Relaxed structures: In0.6875Ga0.3125As/In0.4375Al0.5625As0.625P0.375 on In0.75Al0.25As(001)

Each layer is strained to the substrate's lattice, and an alloy is one quasirandom cell.

Bulk In0.4375Al0.5625As0.625P0.375, strained in its (001) plane (9 Al, 10 As, 7 In and 6 P atoms), relaxed in r2SCAN+rVV10:
32
Lattice="8.4584 0 0 0 8.4584 0 0 0 11.0571" pbc="T T T"
In 4.289 0.056 0.716
In 8.396 0.056 0.692
In 8.444 4.172 0.731
Al 4.249 4.171 0.766
P 2.213 4.12 2.075
P 6.248 4.109 2.101
As 2.099 0.097 2.191
P 6.359 0.112 2.218
Al 6.365 2.149 3.471
Al 2.096 2.199 3.51
In 2.107 6.257 3.517
In 6.348 6.306 3.475
P 8.434 2.251 4.739
As 4.257 2.133 4.836
P 8.441 6.226 4.929
As 4.242 6.336 5.037
Al 4.251 0.055 6.226
In 8.434 0.053 6.16
Al 8.389 4.192 6.18
Al 4.295 4.184 6.259
As 2.1 4.124 7.456
P 6.354 4.215 7.549
As 2.208 0.101 7.579
As 6.247 0.004 7.67
Al 2.142 2.154 8.925
Al 6.319 2.195 8.89
Al 6.315 6.252 8.913
In 2.147 6.302 8.951
As 8.449 2.129 10.151
As 4.242 2.243 10.273
As 8.346 6.329 10.302
As 4.344 6.22 10.426

A superlattice of the two layers (12 Al, 37 As, 6 Ga, 30 In and 11 P atoms), relaxed in r2SCAN:
96
Lattice="8.4584 0 0 0 8.4584 0 0 0 34.3625" pbc="T T T"
In 0.012 0.047 0.673
Ga 4.223 0.053 0.75
In 0 4.18 0.666
In 4.232 4.17 0.752
As 6.256 0.045 2.15
As 2.208 0.033 2.175
As 2.092 4.208 2.228
As 6.37 4.194 2.222
In 2.147 6.351 3.718
In 6.319 6.356 3.671
In 2.143 2.117 3.779
In 6.319 2.111 3.779
As 8.44 6.359 5.19
As 0.001 2.107 5.277
As 4.257 6.247 5.287
As 4.231 2.221 5.368
In 4.252 8.435 6.748
Ga 4.251 4.264 6.768
In 8.435 4.264 6.768
In 8.431 8.43 6.766
As 2.221 4.332 8.181
As 2.117 8.36 8.235
As 6.335 0.001 8.324
As 6.236 4.233 8.267
In 2.145 2.119 9.627
Ga 6.302 2.113 9.64
Ga 2.152 6.347 9.614
Ga 6.309 6.347 9.625
As 0.003 6.329 10.894
As 8.356 2.125 10.997
As 4.23 6.432 11.005
As 4.321 2.02 11.106
In 4.245 4.258 12.489
In 8.439 4.262 12.494
Ga 4.254 8.424 12.484
In 8.437 8.422 12.49
As 2.229 8.433 13.908
As 2.117 4.246 13.993
As 6.337 4.267 14.028
As 6.231 8.41 13.958
In 2.166 2.093 15.465
In 6.292 2.102 15.469
In 2.167 6.356 15.54
In 6.29 6.346 15.589
As 0 2.082 16.919
As 0.011 6.361 17.036
As 4.228 2.206 17.077
As 4.215 6.247 17.196
In 8.43 0.041 18.529
In 0.006 4.174 18.485
In 4.254 0.044 18.571
Al 4.225 4.175 18.555
P 2.205 4.111 19.876
P 6.254 4.122 19.851
P 6.362 0.104 20.009
As 2.093 0.102 20.057
Al 6.367 2.159 21.234
Al 2.091 2.211 21.325
In 2.104 6.241 21.324
In 6.35 6.3 21.259
P 8.422 2.258 22.522
As 4.268 2.141 22.613
P 8.435 6.226 22.718
As 4.249 6.335 22.821
In 8.43 0.058 23.936
Al 4.255 0.059 23.997
Al 4.3 4.185 24.03
Al 8.382 4.194 23.954
As 2.101 4.123 25.207
As 2.21 0.103 25.346
P 6.354 4.217 25.308
As 6.245 0.005 25.443
Al 6.319 2.206 26.641
Al 2.144 2.165 26.677
Al 6.315 6.243 26.666
In 2.148 6.293 26.705
As 8.448 2.15 27.891
As 4.246 2.263 28.013
As 8.344 6.309 28.048
As 4.349 6.202 28.171
In 8.387 0.057 29.447
In 4.301 0.057 29.464
Al 4.255 4.167 29.589
In 8.439 4.166 29.559
As 2.104 0.097 30.894
P 2.218 4.12 30.898
P 6.244 4.105 30.948
P 6.356 0.119 30.964
Al 2.098 2.143 32.259
Al 6.366 2.106 32.273
In 2.115 6.308 32.27
In 6.347 6.348 32.26
P 0.008 2.126 33.488
As 4.225 2.017 33.594
P 0 6.335 33.671
As 4.232 6.438 33.793
